Relaxed structures: CaHfO3/LaGa0.25Sc0.75O3 on SrTiO3(001)

Each layer is strained to the substrate's lattice, and an alloy is one ordered cell. In a superlattice, the layers' middles were held while the interfaces relaxed.

Bulk LaGa0.25Sc0.75O3, strained in its (001) plane, started from a⁻a⁻c⁻ tilts (LaGa0.25Sc0.75O3), relaxed in r2SCAN:
{"group": "P-1", "cell": {"a": 5.524, "b": 5.524, "c": 8.235, "alpha": 90.03, "beta": 90.23, "gamma": 90.0}, "sites": [["Ga", "1a", 0, 0, 0], ["La", "2i", 0.0086, 0.5351, 0.2448], ["La", "2i", 0.4892, 0.0321, 0.2461], ["O", "2i", 0.0849, 0.0187, 0.7548], ["O", "2i", 0.1964, 0.3035, 0.4513], ["O", "2i", 0.2059, 0.2806, 0.0435], ["O", "2i", 0.2781, 0.7926, 0.0443], ["O", "2i", 0.3031, 0.8037, 0.4512], ["O", "2i", 0.4177, 0.5184, 0.7514], ["Sc", "1b", 0, 0, 0.5], ["Sc", "1e", 0.5, 0.5, 0], ["Sc", "1h", 0.5, 0.5, 0.5]]}

A superlattice of the two layers (11 Ca, 3 Ga, 11 Hf, 13 La, 72 O and 10 Sc atoms), relaxed in r2SCAN:
120
Lattice="5.524 0 0 0 5.524 0 0.1051 0.015 48.9815" pbc="T T T"
Sc 2.752 2.742 0.082
Hf 5.516 5.501 0.083
O 3.816 1.022 0.383
O 4.474 3.793 0.392
O 0.558 0.204 2.044
Ca 5.461 2.522 2.038
Ca 2.824 5.258 2.029
O 2.19 2.974 2.064
O 3.836 1.079 3.6
O 4.448 3.846 3.606
Hf 2.753 2.765 4.042
Hf 5.518 0.005 4.072
O 1.071 1.684 4.505
O 1.681 4.449 4.508
Ca 2.699 0.264 6.07
O 3.319 2.563 6.07
Ca 0.055 3.02 6.071
O 4.961 5.328 6.07
O 1.07 1.689 7.641
O 1.692 4.451 7.641
Hf 2.762 2.762 8.08
Hf 5.524 5.524 8.08
O 3.832 1.073 8.518
O 4.454 3.835 8.518
O 0.55 0.196 10.1
Ca 5.468 2.506 10.1
O 2.212 2.958 10.1
Ca 2.818 5.268 10.1
O 3.832 1.073 11.681
O 4.454 3.835 11.681
Hf 2.762 2.762 12.119
Hf 5.524 5.524 12.119
O 1.07 1.689 12.558
O 1.692 4.451 12.558
Ca 2.706 0.256 14.139
O 3.312 2.566 14.139
Ca 0.056 3.018 14.139
O 4.974 5.328 14.139
O 1.071 1.69 15.712
O 1.691 4.454 15.728
Hf 5.524 0.006 16.16
Hf 2.76 2.763 16.155
O 3.836 1.082 16.61
O 4.449 3.844 16.598
O 0.553 0.221 18.182
Ca 5.458 2.518 18.174
O 2.2 2.947 18.173
Ca 2.822 5.263 18.19
O 4.43 3.871 19.729
O 3.83 1.078 19.8
Hf 2.754 2.76 20.188
Hf 5.531 5.525 20.202
O 1.747 4.51 20.554
O 1.056 1.72 20.693
O 3.268 2.663 22.21
O 5.081 5.334 22.232
La 2.725 0.176 22.382
Ca 5.558 2.969 22.454
O 1.148 1.539 23.927
O 1.556 4.374 23.962
Sc 2.768 2.759 24.267
Ga 5.546 5.514 24.288
O 3.985 1.118 24.612
O 4.398 3.969 24.635
O 0.477 0.105 26.303
La 5.503 2.567 26.279
O 2.338 2.848 26.324
La 2.839 5.337 26.315
O 3.869 1.074 28.006
O 4.472 3.838 27.993
Sc 2.792 2.758 28.394
Sc 5.55 5.523 28.396
O 1.114 1.675 28.799
O 1.708 4.441 28.788
La 2.736 0.18 30.483
O 3.25 2.664 30.466
La 0.081 2.957 30.493
O 5.091 5.421 30.494
O 1.575 4.384 32.147
O 1.177 1.556 32.154
Sc 2.802 2.768 32.512
Ga 5.564 5.53 32.512
O 4.029 1.152 32.877
O 4.428 3.98 32.87
O 0.517 0.11 34.532
La 5.525 2.575 34.528
La 2.87 5.354 34.539
O 2.356 2.871 34.56
O 3.905 1.092 36.227
O 4.494 3.855 36.228
Sc 2.819 2.77 36.63
Sc 5.581 5.532 36.63
O 1.143 1.685 37.031
O 1.732 4.448 37.032
La 2.767 0.187 38.72
O 3.281 2.669 38.699
La 0.112 2.965 38.731
O 5.12 5.43 38.727
O 1.21 1.56 40.385
O 1.608 4.386 40.376
Sc 2.837 2.771 40.738
Ga 5.596 5.532 40.732
O 4.063 1.154 41.098
O 4.461 3.983 41.091
O 0.549 0.106 42.74
La 5.567 2.578 42.738
O 2.394 2.874 42.778
La 2.903 5.356 42.754
O 3.952 1.1 44.433
O 4.53 3.86 44.434
Sc 5.619 5.531 44.814
Sc 2.864 2.778 44.851
O 1.193 1.67 45.217
O 1.76 4.442 45.225
La 2.8 0.225 46.901
O 3.344 2.651 46.916
La 0.148 2.964 46.892
O 5.15 5.426 46.941
O 1.219 1.622 48.515
O 1.731 4.392 48.516
